Relaxed structures: R-3m Sr3P2O8(01-12) on F-43m ScNiBi(110)

2 cells of Sr3P2O8(01-12) on 3 of ScNiBi(110), with [01-1-1] along [1-1-2]; the film is strained by +4.3% and +0.0% in the plane and −1.2% along its normal. The learned potential PET-MAD placed the film on the substrate, for up to three pairs of terminations. DFT then relaxed up to 6 Å on each side of the interface, with the rest of the substrate held and the rest of the film rigid, and the same atoms of each slab alone.

The interface (33 Bi, 33 Ni, 80 O, 20 P, 33 Sc and 30 Sr atoms), relaxed in r2SCAN+rVV10:
229
Lattice="4.3807 6.1952 0 -8.7614 6.1952 0 0 0 60.48" pbc="T T F"
Bi -4.38 3.163 7.834
Bi 0.001 3.163 7.834
Bi -4.38 9.358 7.834
Sc -0.003 0.108 8.141
Sc -4.384 6.303 8.141
Sc -0.003 6.303 8.141
Ni -2.189 1.647 8.212
Ni -6.57 7.842 8.212
Ni -2.19 7.842 8.212
Sc -2.188 3.093 10.158
Ni -4.38 4.637 10.202
Ni 0 4.637 10.202
Bi -6.574 6.178 10.239
Bi -2.193 6.178 10.239
Bi 2.188 6.178 10.239
Sc -6.569 9.289 10.158
Sc -2.188 9.289 10.158
Ni -4.38 10.832 10.202
Sc 0 0.001 12.404
Ni -2.189 1.552 12.41
Bi -4.381 3.099 12.391
Bi 0 3.099 12.391
Sc -4.381 6.196 12.404
Sc 0 6.196 12.404
Ni -6.57 7.748 12.41
Ni -2.189 7.748 12.41
Bi -4.381 9.294 12.391
Sc -2.19 3.098 14.575
Sc 2.19 3.098 14.575
Ni -4.381 4.646 14.575
Ni 0 4.646 14.575
Bi -6.571 6.195 14.575
Bi -2.19 6.195 14.575
Bi 2.19 6.195 14.575
Sc -2.19 9.293 14.575
Ni -4.381 10.842 14.575
Sc 0 0 16.766
Ni -2.19 1.549 16.766
Bi -4.381 3.098 16.766
Bi 0 3.098 16.766
Sc -4.381 6.195 16.766
Sc 0 6.195 16.766
Ni -6.571 7.744 16.766
Ni -2.19 7.744 16.766
Bi -4.381 9.293 16.766
Sc -2.19 3.098 18.956
Sc 2.19 3.098 18.956
Ni -4.381 4.646 18.956
Ni 0 4.646 18.956
Bi -6.571 6.195 18.956
Bi -2.19 6.195 18.956
Bi 2.19 6.195 18.956
Sc -2.19 9.293 18.956
Ni -4.381 10.842 18.956
Sc 0 0 21.146
Ni -2.19 1.549 21.146
Bi -4.381 3.098 21.146
Bi 0 3.098 21.146
Sc -4.381 6.195 21.146
Sc 0 6.195 21.146
Ni -6.571 7.744 21.146
Ni -2.19 7.744 21.146
Bi -4.381 9.293 21.146
Sc -2.19 3.098 23.337
Sc 2.19 3.098 23.337
Ni -4.381 4.646 23.337
Ni 0 4.646 23.337
Bi -6.571 6.195 23.337
Bi -2.19 6.195 23.337
Bi 2.19 6.195 23.337
Sc -2.19 9.293 23.337
Ni -4.381 10.842 23.337
Sc 0 0.011 25.513
Bi -0.003 3.101 25.515
Sc -0.036 6.213 25.525
Ni -6.563 7.742 25.5
Ni 2.174 7.752 25.491
Bi -4.353 9.292 25.517
Bi -0.029 9.308 25.53
Sc -4.345 6.199 25.552
Ni -2.191 7.728 25.569
Ni -0.007 4.709 27.65
Bi 2.148 6.177 27.648
Sc -6.529 9.314 27.648
Sc -2.238 3.118 27.659
Ni -4.371 4.666 27.714
Bi -6.532 6.141 27.667
Ni -4.381 10.87 27.677
Sc -2.203 9.251 27.832
Bi -2.178 6.204 27.855
Ni -2.205 1.627 29.643
Sc -0.035 0.085 29.662
Ni -6.615 7.783 29.667
Bi -0.011 3.084 29.754
Bi -4.407 3.149 29.986
Sc -4.425 6.331 30.017
Ni -2.205 7.751 30.043
Bi -4.436 9.447 30.026
Sc 0.146 6.254 30.088
O 0.594 5.791 32.093
O -4.143 6.32 32.065
O -2.303 8.01 32.291
Sr -2.39 4.187 32.363
Sr -6.789 7.909 32.545
O 0.014 3.363 32.559
P 0.653 4.611 33.135
P -3.411 7.276 33.055
O 2.064 4.225 33.618
O -4.47 8.186 33.748
O -6.415 5.635 33.9
O 0.002 0.886 33.959
O -2.184 2.33 34.016
O -4.344 4.027 33.95
Sr -0.294 7.688 33.954
Sr -4.307 10.753 34.108
O -2.705 6.456 34.169
O -0.201 5.113 34.32
P -5.524 4.66 34.703
P -1.134 1.517 34.805
O -2.039 9.692 35.223
O 2.523 6.609 35.593
O -0.422 2.478 35.816
Sr -2.391 4.399 35.754
O -4.953 5.5 35.886
Sr -6.806 7.423 35.863
O -0.767 6.806 36.304
O -5.166 9.786 36.315
Sr 1.108 4.8 36.421
Sr -3.245 7.789 36.384
O -3.704 11.804 36.741
O -3.693 2.623 36.833
P -0.121 7.657 37.419
P -4.533 10.695 37.411
O 1.29 2.556 38.056
O -1.029 4.18 38.056
O -3.091 5.653 38.056
O -5.41 7.278 38.056
Sr -1.143 1.558 38.176
Sr -5.524 4.655 38.176
O 3.118 5.128 38.294
O 0.801 6.761 38.297
O -1.263 8.226 38.294
O -3.58 9.859 38.297
P -2.159 4.778 38.937
P -6.539 7.875 38.937
O -2.96 3.636 39.578
O -7.341 6.733 39.578
Sr 0.992 4.58 39.897
Sr -3.389 7.678 39.897
O -1.524 5.682 40.016
O -5.905 8.78 40.016
O 2.616 6.86 40.488
O -1.765 9.957 40.488
Sr 0.099 7.967 40.606
Sr -4.282 11.064 40.606
O -0.335 2.716 40.923
O -4.716 5.813 40.923
P -1.132 1.572 41.566
P -5.513 4.67 41.566
O 2.353 4.316 42.209
O 0.291 5.789 42.209
O -2.028 7.414 42.209
O -4.09 8.886 42.209
Sr -2.142 4.791 42.329
Sr -6.523 7.889 42.329
O -0.198 0.702 42.449
O -2.262 2.166 42.447
O -4.579 3.799 42.449
O -6.643 5.264 42.447
P 1.223 4.913 43.089
P -3.158 8.011 43.089
O 0.421 3.772 43.731
O -3.959 6.869 43.731
Sr -0.007 7.813 44.05
Sr -4.388 10.911 44.05
O 1.857 5.818 44.169
O -2.524 8.916 44.169
O -2.764 3.898 44.641
O -7.144 6.995 44.641
Sr -0.9 1.907 44.759
Sr -5.281 5.005 44.759
O -1.335 5.949 45.076
O -5.715 9.047 45.076
P -2.131 4.806 45.719
P -6.512 7.903 45.719
O 3.672 5.925 46.362
O 1.353 7.55 46.362
O -0.708 9.022 46.362
O -3.027 10.647 46.362
Sr 1.239 4.927 46.482
Sr -3.141 8.025 46.482
O 1.119 2.302 46.6
O -1.198 3.935 46.602
O -3.261 5.4 46.6
O -5.578 7.033 46.602
P 0.223 8.147 47.242
P -4.157 11.244 47.242
O -0.579 7.011 47.887
O -4.959 10.109 47.887
Sr -0.999 1.743 48.303
O -3.53 2.859 48.332
Sr -5.38 4.841 48.303
O -7.91 5.956 48.332
O 0.653 4.012 48.806
Sr -1.84 5.149 48.826
O -3.728 7.11 48.806
Sr -6.22 8.247 48.826
O 2.017 6.094 49.291
O -2.363 9.191 49.291
P 1.223 4.933 49.932
P -3.157 8.031 49.932
O -1.701 3.133 50.449
O -6.081 6.23 50.449
Sr 0.276 8.042 50.554
Sr -4.105 11.139 50.554
O 0.022 5.521 50.706
O -4.359 8.618 50.706
O 0.102 1.381 50.828
O 2.184 4.054 50.774
O -4.279 4.478 50.828
O -2.197 7.151 50.774
P -1.026 2.212 51.553
P -5.406 5.31 51.553
Sr -2.124 5.085 52.111
O 2.228 7.537 52.082
Sr -6.505 8.183 52.111
O -2.153 10.635 52.082
O -0.356 3.113 52.602
O -4.737 6.211 52.602

The strained slab of R-3m Sr3P2O8(01-12) alone (80 O, 20 P and 30 Sr atoms), relaxed in r2SCAN+rVV10:
130
Lattice="4.3807 6.1952 0 -8.7614 6.1952 0 0 0 33.6" pbc="T T F"
O -0.011 3.617 6.52
O -4.392 6.715 6.519
Sr -2.448 4.598 7.002
Sr -6.828 7.694 7.002
O 1.076 5.877 7.061
O -3.306 8.976 7.059
P 0.621 4.525 7.582
P -3.76 7.624 7.581
O 1.771 3.722 8.303
O -2.608 6.821 8.301
O -0.038 0.887 8.353
O -2.146 2.426 8.425
O -4.418 3.984 8.352
O -6.527 5.524 8.425
Sr -0.067 7.549 8.599
Sr -4.448 10.647 8.599
O -0.473 4.855 8.684
O -4.853 7.953 8.684
P -1.191 1.488 9.196
P -5.572 4.585 9.196
O 2.363 6.538 9.827
O -2.017 9.636 9.827
O -0.518 2.33 10.327
Sr -2.429 4.299 10.295
O -4.898 5.428 10.326
Sr -6.81 7.397 10.295
Sr 1.065 4.642 10.818
O -0.838 6.645 10.81
Sr -3.316 7.74 10.817
O -5.218 9.742 10.81
O 0.621 8.667 11.219
O -3.759 11.764 11.219
P -0.185 7.544 11.891
P -4.566 10.642 11.891
O 1.252 2.487 12.53
O -1.067 4.112 12.53
O -3.129 5.584 12.53
O -5.448 7.209 12.53
Sr -1.181 1.489 12.65
Sr -5.562 4.587 12.65
O 3.08 5.059 12.768
O 0.763 6.692 12.771
O -1.301 8.157 12.768
O -3.618 9.79 12.771
P -2.197 4.709 13.411
P -6.578 7.806 13.411
O -2.998 3.567 14.052
O -7.379 6.665 14.052
Sr 0.954 4.511 14.371
Sr -3.427 7.609 14.371
O -1.562 5.613 14.49
O -5.943 8.711 14.49
O 2.578 6.791 14.962
O -1.803 9.888 14.962
Sr 0.061 7.898 15.081
Sr -4.32 10.995 15.081
O -0.374 2.647 15.397
O -4.754 5.744 15.397
P -1.17 1.503 16.04
P -5.551 4.601 16.04
O 2.314 4.247 16.683
O 0.253 5.72 16.683
O -2.066 7.345 16.683
O -4.128 8.818 16.683
Sr -2.18 4.722 16.803
Sr -6.561 7.82 16.803
O -0.236 0.633 16.924
O -2.3 2.098 16.921
O -4.617 3.73 16.924
O -6.681 5.195 16.921
P 1.184 4.844 17.564
P -3.196 7.942 17.564
O 0.383 3.703 18.205
O -3.997 6.8 18.205
Sr -0.045 7.744 18.524
Sr -4.426 10.842 18.524
O 1.819 5.749 18.643
O -2.562 8.847 18.643
O -2.802 3.829 19.115
O -7.183 6.926 19.115
Sr -0.938 1.838 19.233
Sr -5.319 4.936 19.233
O -1.373 5.88 19.55
O -5.754 8.978 19.55
P -2.169 4.737 20.193
P -6.55 7.834 20.193
O 3.634 5.856 20.836
O 1.315 7.481 20.836
O -0.747 8.953 20.836
O -3.066 10.578 20.836
Sr 1.201 4.858 20.956
Sr -3.18 7.956 20.956
O 1.081 2.233 21.074
O -1.236 3.866 21.076
O -3.299 5.331 21.074
O -5.616 6.964 21.076
P 0.185 8.078 21.716
P -4.195 11.175 21.716
O -0.617 6.942 22.361
O -4.997 10.04 22.361
Sr -1.037 1.674 22.777
O -3.568 2.79 22.806
Sr -5.418 4.772 22.777
O -7.949 5.887 22.806
O 0.615 3.943 23.28
Sr -1.878 5.08 23.3
O -3.766 7.041 23.28
Sr -6.258 8.178 23.3
O 1.979 6.025 23.765
O -2.402 9.122 23.765
P 1.185 4.864 24.406
P -3.195 7.962 24.406
O -1.739 3.064 24.923
O -6.12 6.161 24.923
Sr 0.238 7.973 25.029
Sr -4.143 11.07 25.029
O 2.146 3.985 25.248
O -0.016 5.452 25.18
O -2.235 7.082 25.248
O -4.397 8.549 25.18
O 0.064 1.312 25.302
O -4.317 4.409 25.302
P -1.064 2.144 26.027
P -5.445 5.241 26.027
Sr -2.162 5.016 26.585
O 2.189 7.468 26.556
Sr -6.543 8.114 26.585
O -2.191 10.566 26.556
O -0.395 3.044 27.076
O -4.775 6.142 27.076
